Relaxed structures from a DFT study of atomic H adsorbed on Mo(110) precovered with 7.1 Cl per nm²

They can include metastable forms and reference structures, such as a clean host or a free molecule. Learned potentials proposed many of the starting structures, and made any amorphous part.

A slab (Cl8HMo64), relaxed in rev-vdW-DF2 with the first 32 atoms held:
73
Lattice="10.9074 0 0 -3.6358 10.2836 0 0 0 22.5" pbc="T T F"
Mo 0 0 6
Mo 2.727 0 6
Mo 5.454 0 6
Mo 8.181 0 6
Mo -0.909 2.571 6
Mo 1.818 2.571 6
Mo 4.545 2.571 6
Mo 7.272 2.571 6
Mo -1.818 5.142 6
Mo 0.909 5.142 6
Mo 3.636 5.142 6
Mo 6.363 5.142 6
Mo -2.727 7.713 6
Mo 0 7.713 6
Mo 2.727 7.713 6
Mo 5.454 7.713 6
Mo 0.909 1.285 8.226
Mo 3.636 1.285 8.226
Mo 6.363 1.285 8.226
Mo 9.089 1.285 8.226
Mo 0 3.856 8.226
Mo 2.727 3.856 8.226
Mo 5.454 3.856 8.226
Mo 8.181 3.856 8.226
Mo -0.909 6.427 8.226
Mo 1.818 6.427 8.226
Mo 4.545 6.427 8.226
Mo 7.272 6.427 8.226
Mo -1.818 8.998 8.226
Mo 0.909 8.998 8.226
Mo 3.636 8.998 8.226
Mo 6.363 8.998 8.226
Mo 10.889 0.003 10.443
Mo -1.79 5.122 10.44
Mo 3.617 5.157 10.438
Mo 5.466 7.702 10.441
Mo 1.837 10.27 10.442
Mo 2.729 0.006 10.478
Mo -0.896 2.546 10.46
Mo 1.82 2.566 10.468
Mo 4.547 2.573 10.48
Mo 7.278 2.576 10.461
Mo 0.903 5.136 10.489
Mo 6.348 5.158 10.467
Mo -2.718 7.703 10.486
Mo -0.018 7.719 10.463
Mo 2.727 7.71 10.474
Mo 4.542 10.279 10.47
Mo 1.807 6.461 12.533
Mo -1.845 9.053 12.538
Mo 9.113 1.238 12.582
Mo 3.705 1.256 12.57
Mo 8.111 3.817 12.61
Mo 0.006 3.888 12.618
Mo 5.39 3.883 12.562
Mo 7.382 6.358 12.565
Mo 3.68 8.986 12.552
Mo 0.944 1.278 12.735
Mo 2.746 3.847 12.743
Mo 4.557 6.425 12.732
Mo 0.921 9.016 12.74
Mo 6.348 8.982 12.725
Mo 6.35 1.274 12.753
Mo -0.93 6.409 12.819
H 9.454 2.871 13.56
Cl 10.237 0.415 14.636
Cl 2.545 2.073 14.604
Cl 6.572 3.106 14.589
Cl 2.969 5.68 14.59
Cl 6.205 7.161 14.579
Cl -0.728 8.318 14.6
Cl 2.561 9.768 14.612
Cl -0.322 5.034 14.813

A slab (Cl8HMo64), relaxed in rev-vdW-DF2 with the first 32 atoms held:
73
Lattice="10.9074 0 0 -3.6358 10.2836 0 0 0 22.5" pbc="T T F"
Mo 0 0 6
Mo 2.727 0 6
Mo 5.454 0 6
Mo 8.181 0 6
Mo -0.909 2.571 6
Mo 1.818 2.571 6
Mo 4.545 2.571 6
Mo 7.272 2.571 6
Mo -1.818 5.142 6
Mo 0.909 5.142 6
Mo 3.636 5.142 6
Mo 6.363 5.142 6
Mo -2.727 7.713 6
Mo 0 7.713 6
Mo 2.727 7.713 6
Mo 5.454 7.713 6
Mo 0.909 1.285 8.226
Mo 3.636 1.285 8.226
Mo 6.363 1.285 8.226
Mo 9.089 1.285 8.226
Mo 0 3.856 8.226
Mo 2.727 3.856 8.226
Mo 5.454 3.856 8.226
Mo 8.181 3.856 8.226
Mo -0.909 6.427 8.226
Mo 1.818 6.427 8.226
Mo 4.545 6.427 8.226
Mo 7.272 6.427 8.226
Mo -1.818 8.998 8.226
Mo 0.909 8.998 8.226
Mo 3.636 8.998 8.226
Mo 6.363 8.998 8.226
Mo 1.828 2.565 10.429
Mo -1.817 5.141 10.449
Mo 3.611 5.152 10.447
Mo -0.028 7.738 10.437
Mo 5.453 7.702 10.44
Mo 1.825 10.279 10.448
Mo 2.733 0.005 10.472
Mo 8.205 0.003 10.478
Mo 10.897 0.009 10.454
Mo 4.529 2.579 10.464
Mo 7.278 2.558 10.481
Mo 9.988 2.567 10.509
Mo 0.902 5.145 10.478
Mo 6.353 5.146 10.463
Mo 2.725 7.72 10.484
Mo 8.171 7.711 10.473
Mo 5.42 3.924 12.55
Mo 1.743 6.47 12.535
Mo -1.831 9.008 12.515
Mo 3.679 1.267 12.603
Mo 6.368 1.32 12.611
Mo 0.057 3.835 12.573
Mo 7.29 6.365 12.581
Mo 3.644 8.975 12.589
Mo 9.122 1.25 12.663
Mo 0.935 1.364 12.707
Mo 2.679 3.88 12.733
Mo 8.153 3.934 12.731
Mo -0.939 6.447 12.726
Mo 4.531 6.406 12.744
Mo 6.279 8.959 12.706
Mo 0.917 9.028 12.777
H 5.081 2.254 13.623
Cl 10.473 0.295 14.584
Cl 2.507 2.09 14.628
Cl 7.78 2.159 14.568
Cl -1.035 4.722 14.598
Cl 2.874 5.671 14.577
Cl 6.151 7.174 14.61
Cl -0.784 8.248 14.61
Cl 2.493 9.225 14.751

A slab (Cl8HMo64), relaxed in rev-vdW-DF2 with the first 32 atoms held:
73
Lattice="10.9074 0 0 -3.6358 10.2836 0 0 0 22.5" pbc="T T F"
Mo 0 0 6
Mo 2.727 0 6
Mo 5.454 0 6
Mo 8.181 0 6
Mo -0.909 2.571 6
Mo 1.818 2.571 6
Mo 4.545 2.571 6
Mo 7.272 2.571 6
Mo -1.818 5.142 6
Mo 0.909 5.142 6
Mo 3.636 5.142 6
Mo 6.363 5.142 6
Mo -2.727 7.713 6
Mo 0 7.713 6
Mo 2.727 7.713 6
Mo 5.454 7.713 6
Mo 0.909 1.285 8.226
Mo 3.636 1.285 8.226
Mo 6.363 1.285 8.226
Mo 9.089 1.285 8.226
Mo 0 3.856 8.226
Mo 2.727 3.856 8.226
Mo 5.454 3.856 8.226
Mo 8.181 3.856 8.226
Mo -0.909 6.427 8.226
Mo 1.818 6.427 8.226
Mo 4.545 6.427 8.226
Mo 7.272 6.427 8.226
Mo -1.818 8.998 8.226
Mo 0.909 8.998 8.226
Mo 3.636 8.998 8.226
Mo 6.363 8.998 8.226
Mo 7.266 2.547 10.429
Mo -1.815 5.14 10.442
Mo 0.004 7.739 10.437
Mo 2.731 7.713 10.416
Mo -0.9 10.273 10.418
Mo 4.529 10.282 10.447
Mo 5.439 0.002 10.478
Mo 1.799 2.595 10.527
Mo 4.537 2.579 10.461
Mo 9.997 2.568 10.478
Mo 0.921 5.142 10.467
Mo 3.645 5.127 10.508
Mo 6.376 5.136 10.468
Mo -2.724 7.71 10.469
Mo 5.485 7.686 10.498
Mo -3.635 10.282 10.47
Mo 8.173 3.886 12.534
Mo -0.934 6.401 12.502
Mo 0.948 1.232 12.566
Mo 6.365 1.336 12.565
Mo 1.8 6.409 12.647
Mo 4.499 6.504 12.578
Mo 0.941 8.927 12.579
Mo 6.33 9.032 12.563
Mo 3.594 1.228 12.691
Mo 9.099 1.276 12.681
Mo 2.741 3.829 12.655
Mo 5.549 3.83 12.68
Mo -1.818 9.014 12.694
Mo 3.7 8.989 12.669
Mo -0.042 3.889 12.889
Mo 7.345 6.416 12.896
H 2.203 8.049 13.702
Cl 7.426 0.418 14.602
Cl -0.237 1.965 14.601
Cl 4.072 2.815 14.581
Cl 1.571 4.907 14.632
Cl 9.052 5.153 14.577
Cl 5.606 5.65 14.604
Cl 7.516 8.352 14.61
Cl -0.202 9.761 14.599
